Relaxed structures from a DFT study of Sn on Ge's site in free-standing monolayer GeS (puckered)

They can include metastable forms and reference structures, such as a clean host or a free molecule. Learned potentials proposed many of the starting structures, and made any amorphous part.

A slab (Ge49S50Sn, charge +2), relaxed in r2SCAN+rVV10:
100
Lattice="17.6653 0 0 0 23.0312 0 0 0 19" pbc="T T F"
Ge 7.067 9.168 8.045
Ge 10.601 9.167 8.04
Ge 14.135 9.168 8.047
Ge 7.063 13.769 8.041
Ge 10.601 13.769 8.037
Ge 14.139 13.769 8.043
Ge 10.601 18.348 7.998
Ge 0.005 18.379 8.04
Ge 3.53 18.379 8.039
Ge 7.065 18.359 8.01
Ge 14.136 18.359 8.012
Ge 7.073 22.977 8.049
Ge 10.601 22.974 8.035
Ge 7.058 4.55 8.079
Ge 14.143 4.55 8.081
Ge 3.542 4.552 8.085
Ge 10.601 4.564 8.062
Ge 17.658 4.552 8.087
Ge 0 9.165 8.055
Ge 3.535 9.165 8.054
Ge 0.004 13.771 8.053
Ge 3.531 13.771 8.052
Ge 3.542 23.02 8.142
Ge 14.128 22.977 8.051
Ge 17.659 23.021 8.143
S 8.831 16.761 8.347
S 12.371 16.761 8.348
S 5.303 2.956 8.449
S 8.837 2.973 8.405
S 12.364 2.973 8.407
S 1.768 7.57 8.394
S 5.303 7.576 8.397
S 8.834 7.578 8.384
S 12.367 7.578 8.385
S 15.898 7.576 8.399
S 1.768 12.178 8.392
S 5.297 12.179 8.386
S 8.832 12.181 8.378
S 12.37 12.181 8.379
S 15.904 12.179 8.387
S 1.768 16.784 8.382
S 5.292 16.778 8.366
S 15.909 16.778 8.368
S 1.768 21.428 8.438
S 5.304 21.393 8.384
S 8.838 21.378 8.356
S 12.363 21.378 8.357
S 15.897 21.393 8.386
S 1.768 2.994 8.472
S 15.897 2.955 8.451
S 10.6 0.639 10.346
S 10.6 9.883 10.344
S 7.066 14.486 10.342
S 10.6 14.484 10.338
S 14.135 14.486 10.345
S 3.539 19.085 10.348
S 7.075 19.065 10.315
S 10.6 19.058 10.304
S 14.126 19.066 10.317
S 17.662 19.085 10.349
S 7.111 0.633 10.362
S 14.089 0.633 10.364
S 3.543 5.299 10.385
S 7.074 5.289 10.378
S 10.6 5.287 10.364
S 14.127 5.289 10.38
S 17.658 5.299 10.387
S 0.001 9.877 10.36
S 3.535 9.877 10.359
S 7.07 9.882 10.35
S 14.131 9.882 10.352
S 0.002 14.486 10.356
S 3.534 14.486 10.354
S 3.621 0.604 10.465
S 17.58 0.604 10.467
Ge 5.362 2.212 10.75
Ge 8.854 2.235 10.703
Ge 12.346 2.234 10.705
Ge 1.768 6.893 10.701
Ge 5.317 6.888 10.706
Ge 8.839 6.881 10.692
Ge 12.361 6.881 10.693
Ge 15.884 6.888 10.709
Ge 1.768 11.47 10.698
Ge 5.302 11.471 10.693
Ge 8.835 11.474 10.686
Ge 12.365 11.474 10.687
Ge 15.899 11.471 10.694
Ge 1.768 16.079 10.687
Ge 5.301 16.081 10.675
Ge 8.834 16.079 10.66
Ge 12.366 16.079 10.661
Ge 15.9 16.08 10.677
Ge 8.841 20.65 10.656
Ge 1.768 20.666 10.719
Ge 5.318 20.664 10.681
Ge 12.359 20.65 10.657
Ge 15.883 20.664 10.683
Ge 15.839 2.212 10.752
Sn 1.768 2.348 11.002

A slab (Ge49S50Sn, charge +2), relaxed in r2SCAN+rVV10:
100
Lattice="17.6653 0 0 0 23.0312 0 0 0 19" pbc="T T F"
Ge -0.001 9.154 8.032
Ge 3.534 9.154 8.031
Ge 7.065 9.157 8.024
Ge 10.6 9.157 8.018
Ge 14.134 9.157 8.025
Ge 0.003 13.77 8.031
Ge 3.53 13.77 8.03
Ge 7.061 13.768 8.02
Ge 10.6 13.768 8.015
Ge 14.138 13.769 8.021
Ge 10.6 18.349 7.996
Ge 0.004 18.38 8.036
Ge 3.529 18.38 8.035
Ge 7.064 18.36 8.008
Ge 14.135 18.36 8.009
Ge 10.6 22.975 8.042
Ge 3.542 4.55 8.092
Ge 7.057 4.544 8.085
Ge 14.142 4.544 8.086
Ge 17.656 4.55 8.092
Ge 10.6 4.558 8.068
Ge 3.541 23.017 8.147
Ge 7.071 22.976 8.056
Ge 14.128 22.976 8.057
Ge 17.658 23.018 8.148
S 8.83 16.761 8.34
S 12.37 16.761 8.341
S 8.836 2.968 8.417
S 12.363 2.968 8.418
S 1.767 7.56 8.381
S 5.301 7.566 8.384
S 8.833 7.569 8.37
S 12.367 7.568 8.371
S 15.897 7.566 8.386
S 1.767 12.176 8.366
S 5.296 12.177 8.359
S 8.831 12.179 8.351
S 12.369 12.179 8.352
S 15.903 12.177 8.361
S 1.767 16.783 8.371
S 5.292 16.778 8.357
S 15.907 16.778 8.359
S 1.767 21.423 8.441
S 5.303 21.391 8.388
S 8.837 21.378 8.36
S 12.362 21.378 8.361
S 15.896 21.391 8.389
S 1.767 2.992 8.476
S 5.302 2.953 8.46
S 15.897 2.953 8.461
S 0 9.876 10.334
S 3.534 9.876 10.333
S 7.068 9.881 10.326
S 10.599 9.883 10.319
S 14.13 9.881 10.327
S 0 14.479 10.336
S 3.533 14.479 10.335
S 7.065 14.478 10.323
S 10.599 14.475 10.318
S 14.134 14.478 10.325
S 3.538 19.079 10.347
S 7.074 19.06 10.315
S 10.599 19.054 10.304
S 14.125 19.06 10.317
S 17.661 19.079 10.348
S 7.11 0.629 10.371
S 10.599 0.634 10.355
S 14.089 0.629 10.372
S 3.541 5.301 10.389
S 7.073 5.291 10.381
S 10.599 5.29 10.366
S 14.126 5.291 10.382
S 17.658 5.301 10.39
S 3.619 0.599 10.472
S 17.581 0.599 10.473
Ge 8.833 16.069 10.649
Ge 8.853 2.23 10.715
Ge 12.346 2.23 10.716
Ge 1.767 6.899 10.693
Ge 5.315 6.893 10.697
Ge 8.838 6.886 10.683
Ge 12.36 6.886 10.684
Ge 15.884 6.892 10.699
Ge 1.767 11.468 10.671
Ge 5.301 11.47 10.666
Ge 8.834 11.474 10.658
Ge 12.365 11.473 10.659
Ge 15.898 11.47 10.667
Ge 1.767 16.07 10.674
Ge 5.3 16.071 10.663
Ge 12.365 16.069 10.65
Ge 15.899 16.071 10.665
Ge 8.84 20.644 10.658
Ge 12.358 20.644 10.659
Ge 1.767 20.66 10.721
Ge 5.316 20.658 10.683
Ge 15.882 20.658 10.685
Ge 5.36 2.206 10.761
Ge 15.839 2.206 10.762
Sn 1.767 2.345 11.004

A slab (Ge49S50Sn, charge +2, net moment 2 μB), relaxed in r2SCAN+rVV10:
100
Lattice="17.6653 0 0 0 23.0312 0 0 0 19" pbc="T T F"
Ge 0.003 9.148 8.025
Ge 7.067 9.146 8.017
Ge 14.132 9.145 8.015
Ge 3.531 9.15 8.027
Ge 10.6 9.158 8.01
Ge 0.007 13.764 8.01
Ge 3.528 13.765 8.013
Ge 7.062 13.755 8
Ge 10.599 13.767 7.992
Ge 14.136 13.756 7.995
Ge 0.008 18.387 8.048
Ge 3.527 18.387 8.048
Ge 7.065 18.36 8.017
Ge 10.599 18.363 8.004
Ge 14.134 18.361 8.017
Ge 10.6 22.97 8.045
Ge 3.539 4.542 8.087
Ge 7.058 4.53 8.076
Ge 14.141 4.531 8.075
Ge 17.662 4.541 8.086
Ge 10.599 4.559 8.056
Ge 7.073 22.961 8.066
Ge 14.127 22.96 8.06
Ge 3.538 23.012 8.162
Ge 17.663 23.011 8.159
S 1.767 12.163 8.341
S 5.296 12.169 8.342
S 8.83 12.169 8.326
S 12.369 12.168 8.323
S 15.904 12.169 8.338
S 8.829 16.763 8.328
S 12.37 16.763 8.326
S 8.836 2.958 8.401
S 12.363 2.958 8.398
S 1.767 7.55 8.369
S 5.302 7.563 8.377
S 8.833 7.561 8.358
S 12.366 7.56 8.358
S 15.897 7.562 8.377
S 1.767 16.782 8.362
S 5.291 16.782 8.354
S 15.908 16.783 8.352
S 5.302 21.385 8.407
S 8.836 21.367 8.369
S 12.363 21.365 8.367
S 15.898 21.384 8.404
S 5.302 2.945 8.456
S 15.897 2.945 8.452
S 1.768 2.979 8.473
S 1.768 21.412 8.452
S -0.001 9.872 10.326
S 3.534 9.871 10.328
S 7.07 9.881 10.315
S 10.6 9.878 10.313
S 14.13 9.882 10.312
S 0 14.466 10.318
S 3.534 14.466 10.321
S 7.066 14.47 10.304
S 10.6 14.462 10.301
S 14.134 14.468 10.3
S 10.6 19.039 10.32
S 7.075 19.051 10.328
S 14.125 19.052 10.327
S 7.112 0.63 10.375
S 10.6 0.63 10.359
S 14.088 0.63 10.37
S 3.543 5.293 10.383
S 7.074 5.285 10.369
S 10.6 5.276 10.359
S 14.125 5.284 10.368
S 17.656 5.293 10.382
S 3.538 19.067 10.365
S 17.661 19.067 10.364
S 3.62 0.596 10.486
S 17.579 0.597 10.483
Ge 5.3 11.464 10.649
Ge 8.838 11.476 10.637
Ge 12.362 11.478 10.634
Ge 15.899 11.465 10.645
Ge 8.837 16.06 10.635
Ge 12.363 16.06 10.633
Ge 8.858 2.234 10.703
Ge 12.343 2.235 10.7
Ge 1.767 6.897 10.685
Ge 5.316 6.883 10.69
Ge 8.843 6.879 10.673
Ge 12.357 6.88 10.673
Ge 15.882 6.881 10.69
Ge 1.767 11.474 10.652
Ge 1.766 16.064 10.663
Ge 5.299 16.054 10.653
Ge 15.899 16.053 10.651
Ge 5.316 20.642 10.701
Ge 8.844 20.637 10.671
Ge 12.356 20.639 10.669
Ge 15.883 20.643 10.697
Ge 1.767 20.657 10.735
Ge 5.36 2.203 10.757
Ge 15.838 2.203 10.753
Sn 1.767 2.35 11.008

A slab (Ge49S50Sn, charge +1, net moment 1 μB), relaxed in r2SCAN+rVV10:
100
Lattice="17.6653 0 0 0 23.0312 0 0 0 19" pbc="T T F"
Ge 0 9.157 8.039
Ge 3.535 9.157 8.042
Ge 7.066 9.161 8.036
Ge 10.599 9.16 8.029
Ge 14.133 9.16 8.032
Ge 0.004 13.768 8.038
Ge 3.532 13.768 8.041
Ge 7.062 13.767 8.032
Ge 10.599 13.767 8.025
Ge 14.137 13.767 8.028
Ge 7.064 18.365 8.041
Ge 10.599 18.355 8.027
Ge 14.135 18.365 8.037
Ge 3.544 4.545 8.078
Ge 7.058 4.542 8.077
Ge 14.141 4.541 8.073
Ge 17.656 4.544 8.076
Ge 10.6 4.557 8.058
Ge 0.006 18.384 8.066
Ge 3.53 18.384 8.068
Ge 7.072 22.965 8.067
Ge 10.599 22.964 8.053
Ge 14.127 22.964 8.065
Ge 3.542 23.006 8.158
Ge 17.659 23.005 8.156
S 8.831 12.169 8.345
S 12.368 12.169 8.343
S 8.83 16.758 8.347
S 12.369 16.758 8.345
S 5.303 2.94 8.432
S 15.896 2.939 8.429
S 1.768 2.981 8.448
S 8.837 2.957 8.39
S 12.362 2.956 8.388
S 1.768 7.555 8.366
S 5.303 7.561 8.372
S 8.833 7.563 8.359
S 12.366 7.563 8.357
S 15.897 7.561 8.368
S 1.768 12.166 8.357
S 5.297 12.166 8.354
S 15.903 12.167 8.35
S 1.768 16.779 8.378
S 5.292 16.774 8.366
S 15.908 16.775 8.362
S 1.768 21.407 8.449
S 5.303 21.374 8.398
S 8.837 21.361 8.369
S 12.362 21.361 8.367
S 15.897 21.374 8.394
S 0 9.866 10.34
S 3.533 9.866 10.343
S 7.069 9.872 10.337
S 10.6 9.873 10.329
S 14.131 9.871 10.333
S 0.001 14.465 10.343
S 3.533 14.465 10.346
S 7.065 14.464 10.336
S 10.6 14.462 10.329
S 14.135 14.464 10.332
S 7.075 19.05 10.348
S 10.6 19.044 10.335
S 14.125 19.049 10.344
S 7.11 0.629 10.374
S 10.6 0.634 10.358
S 14.089 0.628 10.372
S 3.542 5.286 10.373
S 7.073 5.276 10.372
S 10.6 5.274 10.357
S 14.126 5.276 10.367
S 17.656 5.286 10.371
S 3.538 19.069 10.378
S 17.661 19.069 10.376
S 3.62 0.598 10.476
S 17.579 0.597 10.475
Ge 12.365 11.472 10.648
Ge 12.366 16.062 10.649
Ge 5.359 2.217 10.735
Ge 8.853 2.24 10.689
Ge 12.347 2.24 10.687
Ge 15.839 2.216 10.732
Ge 1.766 6.887 10.673
Ge 5.316 6.884 10.682
Ge 8.839 6.877 10.668
Ge 12.361 6.877 10.666
Ge 15.882 6.884 10.678
Ge 1.766 11.466 10.661
Ge 5.301 11.468 10.658
Ge 8.835 11.473 10.651
Ge 15.899 11.468 10.654
Ge 1.767 16.062 10.675
Ge 5.3 16.063 10.667
Ge 8.834 16.062 10.652
Ge 15.899 16.064 10.663
Ge 8.841 20.645 10.67
Ge 12.36 20.645 10.668
Ge 1.767 20.659 10.73
Ge 5.318 20.657 10.695
Ge 15.882 20.656 10.692
Sn 1.766 2.351 10.975

A slab (Ge49S50Sn), relaxed in r2SCAN+rVV10:
100
Lattice="17.6653 0 0 0 23.0312 0 0 0 19" pbc="T T F"
Ge 3.55 4.547 8.083
Ge 7.056 4.545 8.09
Ge 14.139 4.545 8.068
Ge 17.658 4.547 8.069
Ge 10.595 4.562 8.064
Ge 0.002 9.163 8.059
Ge 3.538 9.163 8.069
Ge 7.066 9.166 8.066
Ge 10.596 9.166 8.054
Ge 14.132 9.167 8.052
Ge 0.005 13.772 8.064
Ge 3.533 13.773 8.072
Ge 7.062 13.773 8.068
Ge 10.598 13.772 8.057
Ge 14.137 13.771 8.055
Ge 0.007 18.386 8.083
Ge 3.532 18.389 8.096
Ge 7.065 18.37 8.074
Ge 10.597 18.36 8.055
Ge 14.134 18.367 8.056
Ge 7.071 22.966 8.087
Ge 10.595 22.963 8.062
Ge 14.124 22.961 8.06
Ge 17.662 22.998 8.147
Ge 3.545 23.005 8.172
S 5.302 2.931 8.427
S 15.897 2.934 8.397
S 1.771 2.975 8.426
S 8.833 2.952 8.379
S 12.36 2.952 8.365
S 1.769 7.553 8.365
S 5.304 7.558 8.381
S 8.831 7.559 8.366
S 12.364 7.561 8.355
S 15.897 7.559 8.363
S 1.769 12.162 8.368
S 5.297 12.163 8.371
S 8.83 12.167 8.361
S 12.368 12.166 8.353
S 15.904 12.164 8.358
S 1.77 16.775 8.384
S 5.293 16.771 8.381
S 8.829 16.755 8.361
S 12.368 16.755 8.352
S 15.908 16.77 8.364
S 1.77 21.397 8.44
S 5.304 21.367 8.405
S 8.834 21.354 8.373
S 12.359 21.353 8.358
S 15.897 21.364 8.375
S 7.109 0.63 10.392
S 10.6 0.634 10.362
S 14.09 0.626 10.363
S 3.541 5.275 10.379
S 7.073 5.263 10.386
S 10.601 5.261 10.364
S 14.126 5.262 10.364
S 17.656 5.271 10.365
S 0 9.86 10.36
S 3.533 9.86 10.37
S 7.07 9.865 10.367
S 10.601 9.866 10.355
S 14.132 9.864 10.354
S 0 14.463 10.367
S 3.532 14.462 10.376
S 7.065 14.462 10.37
S 10.602 14.461 10.36
S 14.136 14.462 10.357
S 7.075 19.048 10.377
S 10.601 19.044 10.359
S 14.126 19.049 10.359
S 3.536 19.068 10.403
S 17.661 19.068 10.389
S 3.619 0.594 10.489
S 17.579 0.593 10.463
Ge 5.356 2.225 10.731
Ge 8.855 2.248 10.679
Ge 12.351 2.247 10.663
Ge 15.841 2.222 10.7
Ge 1.763 6.879 10.668
Ge 5.315 6.877 10.686
Ge 8.84 6.871 10.67
Ge 12.363 6.871 10.659
Ge 15.882 6.876 10.667
Ge 1.765 11.468 10.669
Ge 5.301 11.469 10.672
Ge 8.837 11.474 10.663
Ge 12.367 11.473 10.655
Ge 15.898 11.47 10.659
Ge 1.765 16.069 10.681
Ge 5.3 16.069 10.681
Ge 8.835 16.067 10.665
Ge 12.368 16.069 10.657
Ge 15.899 16.071 10.665
Ge 1.764 20.668 10.725
Ge 5.318 20.663 10.704
Ge 8.842 20.653 10.675
Ge 12.362 20.655 10.66
Ge 15.882 20.666 10.676
Sn 1.764 2.352 10.948

A slab (Ge49S50Sn), relaxed in HSE06:
100
Lattice="17.7165 0 0 0 23.2662 0 0 0 19" pbc="T T F"
Ge 3.557 4.59 8.089
Ge 7.079 4.582 8.087
Ge 10.632 4.598 8.076
Ge 14.182 4.583 8.096
Ge 17.702 4.591 8.095
Ge 3.545 9.248 8.066
Ge 17.714 9.248 8.069
Ge 7.088 9.251 8.06
Ge 10.631 9.251 8.058
Ge 14.173 9.251 8.066
Ge 0.002 13.901 8.068
Ge 3.541 13.9 8.065
Ge 7.083 13.899 8.055
Ge 10.631 13.9 8.054
Ge 14.177 13.9 8.061
Ge 7.085 18.543 8.064
Ge 10.631 18.534 8.056
Ge 14.175 18.545 8.073
Ge 0.003 18.563 8.097
Ge 3.539 18.562 8.092
Ge 7.093 23.184 8.076
Ge 10.631 23.184 8.068
Ge 14.168 23.187 8.087
Ge 3.553 23.224 8.169
Ge 17.706 23.225 8.176
S 1.772 3.022 8.437
S 5.318 2.973 8.423
S 8.863 2.99 8.384
S 12.399 2.99 8.391
S 15.942 2.973 8.435
S 1.771 7.64 8.373
S 5.318 7.645 8.376
S 8.859 7.645 8.366
S 12.402 7.645 8.371
S 15.942 7.645 8.383
S 1.771 12.291 8.369
S 5.311 12.292 8.361
S 8.857 12.294 8.355
S 12.404 12.294 8.359
S 15.948 12.292 8.368
S 5.307 16.946 8.373
S 8.856 16.93 8.355
S 12.406 16.93 8.361
S 15.952 16.947 8.381
S 1.771 16.952 8.389
S 5.318 21.587 8.396
S 8.864 21.575 8.37
S 12.399 21.576 8.377
S 15.941 21.589 8.407
S 1.77 21.622 8.455
S 7.085 14.613 10.35
S 10.629 14.611 10.349
S 7.129 0.638 10.371
S 10.628 0.643 10.361
S 14.13 0.637 10.384
S 3.552 5.343 10.375
S 7.093 5.33 10.373
S 10.629 5.327 10.366
S 14.166 5.33 10.383
S 17.71 5.342 10.382
S 0.001 9.969 10.361
S 3.544 9.97 10.358
S 7.089 9.975 10.352
S 10.629 9.976 10.35
S 14.171 9.974 10.359
S 0.001 14.613 10.364
S 3.544 14.614 10.36
S 14.174 14.612 10.357
S 7.095 19.247 10.36
S 10.629 19.241 10.354
S 14.165 19.245 10.37
S 3.549 19.265 10.392
S 17.713 19.264 10.397
S 3.635 0.606 10.478
S 17.628 0.604 10.487
Ge 5.377 2.236 10.716
Ge 15.884 2.234 10.727
Ge 8.877 2.257 10.673
Ge 12.381 2.255 10.679
Ge 1.773 6.949 10.67
Ge 5.332 6.945 10.675
Ge 8.863 6.937 10.664
Ge 12.395 6.937 10.669
Ge 15.929 6.944 10.682
Ge 1.772 11.577 10.663
Ge 5.316 11.579 10.656
Ge 8.859 11.583 10.651
Ge 12.399 11.583 10.655
Ge 15.945 11.578 10.662
Ge 1.773 16.218 10.677
Ge 5.316 16.22 10.664
Ge 8.858 16.219 10.652
Ge 12.4 16.217 10.656
Ge 15.945 16.218 10.671
Ge 12.394 20.849 10.67
Ge 1.773 20.862 10.729
Ge 5.333 20.863 10.687
Ge 8.864 20.851 10.664
Ge 15.929 20.86 10.697
Sn 1.774 2.36 10.946

A slab (Ge49S50Sn, charge -1, net moment 1 μB), relaxed in r2SCAN+rVV10:
100
Lattice="17.6653 0 0 0 23.0312 0 0 0 19" pbc="T T F"
Ge 14.132 4.547 8.106
Ge 3.553 4.569 8.081
Ge 7.074 4.55 8.089
Ge 10.6 4.565 8.087
Ge 17.639 4.558 8.087
Ge 3.544 9.176 8.079
Ge 7.093 9.182 8.08
Ge 10.601 9.18 8.092
Ge 14.116 9.181 8.097
Ge 17.646 9.173 8.083
Ge 3.538 13.776 8.086
Ge 7.086 13.781 8.084
Ge 10.603 13.789 8.096
Ge 14.12 13.783 8.099
Ge 17.652 13.773 8.089
Ge 3.538 18.385 8.104
Ge 7.09 18.368 8.081
Ge 10.602 18.368 8.089
Ge 14.118 18.375 8.098
Ge 17.652 18.383 8.105
Ge 7.093 22.961 8.074
Ge 10.6 22.966 8.084
Ge 14.114 22.964 8.093
Ge 3.548 22.992 8.162
Ge 17.643 22.992 8.16
S 5.3 2.943 8.405
S 8.838 2.935 8.371
S 12.362 2.938 8.385
S 15.897 2.927 8.416
S 1.768 2.997 8.408
S 8.837 7.549 8.373
S 1.765 7.571 8.366
S 5.31 7.574 8.375
S 12.365 7.553 8.386
S 15.891 7.56 8.386
S 1.765 12.168 8.376
S 5.303 12.168 8.374
S 8.837 12.153 8.375
S 12.366 12.156 8.387
S 15.895 12.158 8.383
S 8.838 16.731 8.367
S 12.366 16.74 8.381
S 1.765 16.777 8.389
S 5.298 16.768 8.377
S 15.899 16.76 8.386
S 8.841 21.331 8.367
S 12.358 21.337 8.378
S 15.888 21.348 8.384
S 1.765 21.387 8.42
S 5.312 21.357 8.377
S 7.089 0.628 10.37
S 10.595 0.632 10.378
S 14.103 0.617 10.39
S 0.003 5.273 10.385
S 3.54 5.265 10.382
S 7.062 5.26 10.383
S 10.596 5.256 10.383
S 14.134 5.255 10.398
S 3.532 9.848 10.382
S 0.006 9.856 10.385
S 7.064 9.867 10.381
S 10.597 9.867 10.389
S 14.135 9.862 10.396
S 0.005 14.459 10.389
S 3.531 14.45 10.387
S 7.06 14.463 10.382
S 10.598 14.463 10.395
S 14.138 14.461 10.398
S 7.069 19.048 10.376
S 10.597 19.049 10.385
S 14.128 19.049 10.394
S 0 19.065 10.405
S 3.538 19.054 10.405
S 3.61 0.555 10.473
S 17.6 0.577 10.468
Ge 5.313 2.232 10.702
Ge 8.827 2.243 10.667
Ge 12.36 2.234 10.681
Ge 15.881 2.222 10.714
Ge 1.779 6.907 10.663
Ge 5.297 6.892 10.674
Ge 8.823 6.865 10.672
Ge 12.367 6.858 10.684
Ge 15.902 6.884 10.685
Ge 1.775 11.481 10.672
Ge 5.285 11.479 10.671
Ge 8.824 11.477 10.675
Ge 12.37 11.47 10.687
Ge 15.913 11.476 10.68
Ge 1.774 16.083 10.681
Ge 5.284 16.08 10.675
Ge 8.822 16.073 10.672
Ge 12.372 16.069 10.685
Ge 15.914 16.078 10.684
Ge 1.777 20.689 10.706
Ge 5.298 20.682 10.678
Ge 8.823 20.658 10.67
Ge 12.366 20.656 10.681
Ge 15.9 20.681 10.685
Sn 1.792 2.389 10.926

A slab (Ge49S50Sn, charge -1, net moment 1 μB), relaxed in r2SCAN+rVV10:
100
Lattice="17.6653 0 0 0 23.0312 0 0 0 19" pbc="T T F"
Ge 3.535 9.152 8.041
Ge 7.069 9.159 8.044
Ge 10.6 9.16 8.046
Ge 14.131 9.158 8.048
Ge 17.662 9.152 8.043
Ge 0.001 13.767 8.041
Ge 3.531 13.767 8.041
Ge 7.063 13.767 8.038
Ge 10.599 13.768 8.039
Ge 14.137 13.767 8.041
Ge 3.549 4.544 8.077
Ge 7.063 4.537 8.085
Ge 14.137 4.538 8.089
Ge 17.648 4.545 8.077
Ge 10.599 4.554 8.081
Ge 0.002 18.39 8.088
Ge 3.53 18.39 8.087
Ge 7.067 18.371 8.067
Ge 10.599 18.362 8.062
Ge 14.133 18.372 8.07
Ge 7.076 22.962 8.092
Ge 10.599 22.963 8.09
Ge 14.124 22.964 8.096
Ge 3.544 23.001 8.17
Ge 17.654 23.002 8.172
S 1.766 12.164 8.347
S 5.297 12.163 8.345
S 8.831 12.166 8.346
S 12.368 12.167 8.349
S 15.902 12.162 8.347
S 5.306 2.936 8.429
S 8.838 2.95 8.403
S 15.893 2.936 8.432
S 1.766 2.98 8.431
S 12.361 2.952 8.406
S 1.766 7.551 8.36
S 5.304 7.558 8.367
S 8.834 7.56 8.365
S 12.365 7.561 8.368
S 15.894 7.557 8.371
S 1.766 16.783 8.381
S 5.293 16.777 8.371
S 8.831 16.76 8.362
S 12.368 16.762 8.364
S 15.905 16.777 8.372
S 5.306 21.369 8.413
S 8.839 21.358 8.398
S 12.361 21.361 8.401
S 15.892 21.37 8.415
S 1.766 21.405 8.459
S 0.002 9.864 10.349
S 3.532 9.862 10.347
S 7.062 14.459 10.35
S 7.105 0.635 10.403
S 10.599 0.635 10.401
S 14.093 0.633 10.408
S 3.541 5.279 10.379
S 7.072 5.275 10.385
S 10.599 5.271 10.385
S 14.126 5.273 10.39
S 17.658 5.281 10.379
S 7.066 9.871 10.35
S 10.599 9.871 10.353
S 14.132 9.871 10.354
S 0.002 14.46 10.353
S 3.532 14.459 10.353
S 10.599 14.455 10.352
S 14.136 14.459 10.352
S 7.073 19.047 10.381
S 10.599 19.04 10.379
S 14.125 19.045 10.384
S 3.536 19.065 10.404
S 17.663 19.066 10.405
S 3.618 0.601 10.492
S 17.581 0.602 10.493
Ge 5.353 2.226 10.743
Ge 8.85 2.244 10.712
Ge 12.347 2.243 10.714
Ge 15.844 2.225 10.745
Ge 1.768 6.883 10.676
Ge 5.312 6.882 10.684
Ge 8.837 6.877 10.681
Ge 12.361 6.876 10.684
Ge 15.886 6.88 10.688
Ge 1.768 11.465 10.658
Ge 5.296 11.468 10.656
Ge 8.832 11.473 10.658
Ge 12.365 11.472 10.661
Ge 15.902 11.468 10.658
Ge 1.767 16.058 10.681
Ge 5.297 16.059 10.674
Ge 8.832 16.055 10.669
Ge 12.366 16.055 10.671
Ge 15.901 16.059 10.676
Ge 8.839 20.642 10.704
Ge 12.36 20.642 10.706
Ge 1.767 20.661 10.746
Ge 5.314 20.657 10.717
Ge 15.883 20.656 10.718
Sn 1.768 2.361 10.962

A slab (Ge49S50Sn, charge -2), relaxed in r2SCAN+rVV10:
100
Lattice="17.6653 0 0 0 23.0312 0 0 0 19" pbc="T T F"
Ge 0.478 4.694 7.866
Ge 3.056 4.701 7.875
Ge 14.108 9.207 8.145
Ge 6.974 4.21 8.185
Ge 14.221 4.208 8.168
Ge 7.091 9.208 8.153
Ge 10.598 9.15 8.158
Ge 3.564 9.337 8.173
Ge 17.639 9.337 8.167
Ge 10.596 4.346 8.277
S 1.77 2.688 8.38
S 8.826 7.559 8.423
S 12.372 7.559 8.417
S 5.295 7.652 8.367
S 15.906 7.652 8.356
S 1.768 7.796 8.446
Ge -0.002 13.875 8.35
Ge 3.538 13.875 8.356
Ge 7.078 13.881 8.364
Ge 10.599 13.875 8.367
Ge 14.121 13.88 8.356
Ge 3.558 0 8.497
Ge 17.648 0 8.487
Ge 7.062 18.441 8.519
Ge 10.598 18.43 8.528
Ge 14.137 18.441 8.509
Ge 0.004 18.461 8.497
Ge 3.533 18.462 8.504
Ge 10.597 22.837 8.517
Ge 14.102 22.968 8.541
S 15.8 2.586 8.636
S 1.768 12.256 8.579
S 5.312 12.267 8.584
S 8.838 12.257 8.587
S 12.361 12.257 8.582
S 15.888 12.267 8.576
Ge 7.096 22.968 8.556
S 5.396 2.591 8.659
S 8.867 2.778 8.705
S 12.329 2.776 8.693
S 1.768 16.833 8.749
S 8.823 16.804 8.748
S 12.375 16.805 8.742
S 15.913 16.823 8.746
S 5.288 16.822 8.757
S 12.351 21.25 8.847
S 1.769 21.397 8.786
S 5.327 21.352 8.805
S 15.874 21.354 8.791
S 8.846 21.25 8.856
S 0.089 5.341 10.16
S 3.445 5.345 10.172
S 7.018 5.238 10.391
S 14.183 5.234 10.375
S 10.602 5.265 10.496
S 10.601 9.836 10.469
S 3.556 9.922 10.504
S 7.07 9.863 10.477
S 14.13 9.863 10.468
S 17.642 9.922 10.498
Ge 5.255 6.833 10.63
Ge 15.945 6.83 10.618
Ge 8.781 6.824 10.716
Ge 12.424 6.823 10.709
Ge 1.764 6.922 10.72
S 0.004 14.468 10.671
S 3.529 14.468 10.677
S 7.064 14.473 10.687
S 10.601 14.475 10.689
S 14.137 14.473 10.677
S 3.598 0.607 10.793
S 10.602 0.555 10.805
S 17.6 0.61 10.781
Ge 8.846 11.433 10.842
Ge 12.356 11.433 10.837
Ge 15.86 11.488 10.846
S 7.051 19.024 10.835
S 14.149 19.026 10.822
S 0.006 19.098 10.793
S 3.526 19.097 10.8
S 7.154 0.5 10.873
S 14.048 0.502 10.857
Ge 5.403 2.211 10.935
Ge 15.796 2.216 10.913
Sn 1.767 2.483 10.925
Ge 1.766 11.492 10.853
Ge 5.339 11.488 10.855
S 10.601 18.944 10.853
Ge 8.857 2.177 11.028
Ge 12.348 2.179 11.017
Ge 1.766 16.076 11.014
Ge 5.298 16.074 11.023
Ge 8.834 16.084 11.022
Ge 12.368 16.086 11.016
Ge 15.901 16.076 11.013
Ge 8.851 20.607 11.134
Ge 12.351 20.609 11.126
Ge 1.766 20.748 11.061
Ge 5.313 20.702 11.086
Ge 15.886 20.706 11.073
